Relaxed point defects in GeSi (F-43m)

Each is one defect in a periodic cell, named by the atoms that it adds and removes. Nearby atoms may have rearranged, and its site needn't be the most stable one. Unless it was free, the lattice is the bulk crystal's, which may come from another functional.

P in place of one Si atom (Ge64PSi63, atomic moments summing to 0.3 μB), relaxed in r2SCAN:
128
Lattice="-11.0903 0 11.0903 0 11.0903 11.0903 -11.0903 11.0903 0" pbc="T T T"
Ge -5.547 5.546 0.002
Ge -5.545 2.773 2.775
Ge -8.314 5.546 2.777
Ge -2.768 5.542 2.776
Ge -5.553 8.326 2.776
Ge -13.868 11.086 2.78
Ge -8.32 11.089 2.77
Ge -11.123 13.857 2.807
Si -4.155 4.159 4.161
Si -6.928 6.936 4.162
Si -9.726 9.713 4.152
Si -12.488 12.465 4.174
Ge -5.544 0.003 5.547
Ge -8.316 2.773 5.546
Ge -11.089 5.546 5.544
Ge -5.543 5.542 5.548
Ge -0.002 5.542 5.54
Ge -13.863 8.317 5.545
Ge -8.315 8.326 5.538
Ge -2.771 8.314 5.543
Ge -5.55 11.089 5.54
Ge -13.862 13.858 5.547
Ge -11.097 11.086 5.555
Ge -8.321 13.863 5.553
Si -6.93 4.159 6.935
Si -9.708 6.939 6.931
Si -4.158 6.934 6.932
Si -12.483 9.705 6.936
Si -6.93 9.707 6.931
Si -15.251 12.486 6.93
Si -9.708 12.476 6.935
Si -12.476 15.25 6.926
Ge -13.863 5.544 8.317
Ge -8.315 5.541 8.322
Ge -16.636 8.316 8.318
Ge -11.092 8.319 8.321
Ge -5.547 8.314 8.319
Ge -0.003 8.324 8.325
Ge -13.864 11.094 8.316
Ge -8.317 11.088 8.318
Ge -2.767 11.087 8.324
Ge -16.635 13.858 8.318
Ge -11.092 13.864 8.317
Ge -5.548 13.863 8.321
Ge -13.864 16.631 8.317
Ge -8.319 16.637 8.318
Si -9.709 4.154 9.705
Si -12.478 6.934 9.703
Si -6.935 6.933 9.708
Si -15.245 9.705 9.697
Si -9.705 9.707 9.706
Si -4.159 9.705 9.704
Si -18.006 12.465 9.693
Si -12.478 12.482 9.703
Si -6.932 12.477 9.707
Si -15.255 15.249 9.705
Si -9.705 15.253 9.704
Si -12.479 18.026 9.702
Ge -11.092 5.543 11.09
Ge -5.55 5.543 11.089
Ge -13.86 8.319 11.089
Ge -8.319 8.318 11.092
Ge -2.765 8.323 11.088
Ge -16.626 11.085 11.084
Ge -11.092 11.093 11.089
Ge -5.545 11.087 11.09
Ge -19.37 13.858 11.061
Ge -13.864 13.864 11.089
Ge -8.318 13.864 11.09
Ge -2.781 13.863 11.093
Ge -11.094 16.637 11.087
Ge -8.318 19.399 11.091
Ge -11.094 22.171 11.089
Si -12.478 4.155 12.47
Si -15.25 6.939 12.473
Si -9.704 6.93 12.477
Si -18.029 9.714 12.456
Si -12.474 9.707 12.475
Si -6.933 9.707 12.478
P -20.8 12.493 12.472
Si -15.247 12.476 12.474
Si -9.705 12.481 12.476
Si -4.161 12.476 12.481
Si -18.017 15.247 12.483
Si -12.476 15.253 12.476
Si -6.932 15.251 12.478
Si -15.25 18.03 12.479
Si -9.704 18.017 12.476
Si -12.47 20.8 12.495
Ge -11.089 8.318 13.862
Ge -5.547 8.318 13.865
Ge -13.862 11.088 13.864
Ge -8.318 11.092 13.863
Ge -16.627 13.863 13.861
Ge -11.091 13.864 13.863
Ge -19.405 16.633 13.865
Ge -13.862 16.637 13.861
Ge -11.091 19.398 13.863
Si -12.473 6.933 15.246
Si -15.25 9.707 15.25
Si -9.703 9.707 15.248
Si -18.028 12.499 15.243
Si -12.474 12.477 15.249
Si -6.931 12.48 15.25
Si -15.248 15.254 15.25
Si -9.703 15.251 15.249
Si -20.789 15.245 15.251
Si -18.019 18.026 15.252
Si -12.478 18.023 15.25
Si -15.254 20.795 15.255
Ge -8.315 8.319 16.635
Ge -11.091 11.087 16.637
Ge -13.86 13.864 16.633
Ge -16.636 16.634 16.636
Si -12.478 9.705 18.022
Si -15.249 12.487 18.022
Si -9.7 12.476 18.019
Si -18.022 15.254 18.023
Si -12.477 15.254 18.02
Si -20.792 18.03 18.02
Si -15.25 18.025 18.021
Si -18.015 20.796 18.017
Ge -11.088 13.863 19.4
Ge -19.401 22.176 19.403
Si -12.471 12.498 20.8
Si -15.252 15.254 20.794
Si -18.021 18.024 20.794
Si -20.777 20.801 20.801

P in place of one Si atom (Ge27PSi26, atomic moments summing to 0.3 μB), relaxed in HSE06:
54
Lattice="-8.3177 0 8.3177 0 8.3177 8.3177 -8.3177 8.3177 0" pbc="T T T"
Ge -2.776 2.781 0.011
Ge -5.545 5.543 0.003
Ge -8.312 8.321 0.008
Ge -5.537 2.777 2.783
Ge -8.314 5.541 2.773
Ge -11.09 8.319 2.786
Ge -8.361 11.064 2.823
Si -4.152 4.172 4.167
Si -6.948 6.952 4.155
Si -9.721 9.711 4.181
Ge -8.309 2.78 5.544
Ge -11.089 5.55 5.547
Ge -5.541 5.555 5.546
Ge -13.85 8.32 5.547
Ge -8.325 8.32 5.549
Ge -11.087 11.091 5.547
Ge -5.551 11.099 5.552
Si -6.923 4.162 6.937
Si -9.699 6.937 6.936
Si -4.157 6.944 6.936
Si -12.453 9.712 6.914
Si -6.935 9.709 6.933
Si -9.706 12.487 6.929
Ge -8.316 5.538 8.32
Ge -2.767 5.552 8.318
Ge -11.086 8.32 8.309
Ge -5.544 8.322 8.321
Ge -13.811 11.062 8.278
Ge -8.319 11.095 8.316
Si -9.701 4.163 9.712
Si -6.931 6.937 9.705
Si -12.481 6.953 9.687
P -15.256 9.748 9.701
Si -9.702 9.71 9.7
Si -4.156 9.71 9.713
Si -12.474 12.481 9.7
Si -6.927 12.479 9.708
Si -9.696 15.267 9.723
Ge -11.092 5.555 11.096
Ge -13.872 8.328 11.08
Ge -8.314 8.322 11.091
Ge -11.083 11.098 11.085
Ge -13.864 13.856 11.09
Si -9.701 6.945 12.477
Si -12.482 9.738 12.471
Si -6.924 9.709 12.481
Si -15.255 12.481 12.478
Si -9.702 12.488 12.479
Si -12.479 15.253 12.475
Ge -8.319 5.554 13.867
Ge -11.09 8.323 13.864
Si -9.699 9.736 15.256
Si -12.475 12.488 15.251
Si -15.232 15.268 15.257

P in place of one Si atom (Ge27PSi26, charge -1), relaxed in HSE06:
54
Lattice="-8.3177 0 8.3177 0 8.3177 8.3177 -8.3177 8.3177 0" pbc="T T T"
Ge -2.77 2.773 0.011
Ge -8.308 8.304 0.013
Ge -5.53 2.772 2.784
Ge -11.087 8.306 2.796
Ge -8.378 11.035 2.842
Si -6.952 6.96 4.142
Si -4.148 4.181 4.166
Si -9.731 9.711 4.194
Ge -8.302 2.774 5.547
Ge -11.088 5.542 5.546
Ge -5.546 5.559 5.539
Ge -13.837 8.308 5.547
Ge -8.335 8.303 5.546
Ge -11.088 11.09 5.545
Ge -5.551 11.093 5.543
Si -6.905 4.155 6.935
Si -9.692 6.924 6.939
Si -4.159 6.947 6.933
Si -12.44 9.713 6.903
Si -6.94 9.704 6.924
Si -9.706 12.495 6.922
Ge -8.313 5.509 8.321
Ge -2.764 5.559 8.318
Ge -11.085 8.305 8.296
Ge -5.546 8.32 8.321
Ge -13.788 11.038 8.26
Ge -8.323 11.09 8.307
Ge -5.543 13.847 8.318
Si -9.701 4.155 9.726
Si -6.93 6.924 9.703
Si -12.488 6.961 9.677
Si -9.706 9.705 9.691
Si -4.149 9.703 9.716
P -15.266 9.76 9.689
Si -12.469 12.475 9.678
Si -6.928 12.471 9.706
Si -9.689 15.27 9.726
Ge -11.094 5.56 11.086
Ge -13.883 8.327 11.062
Ge -8.311 8.321 11.085
Ge -11.085 11.095 11.079
Ge -13.862 13.829 11.085
Ge -8.314 13.847 11.091
Si -9.699 6.948 12.473
Si -12.487 9.734 12.458
Si -6.917 9.704 12.483
Si -15.271 12.472 12.477
Si -9.698 12.482 12.478
Si -12.482 15.243 12.469
Ge -8.311 5.56 13.865
Ge -11.091 8.325 13.86
Si -9.691 9.73 15.259
Si -12.474 12.481 15.25
Si -15.226 15.272 15.262
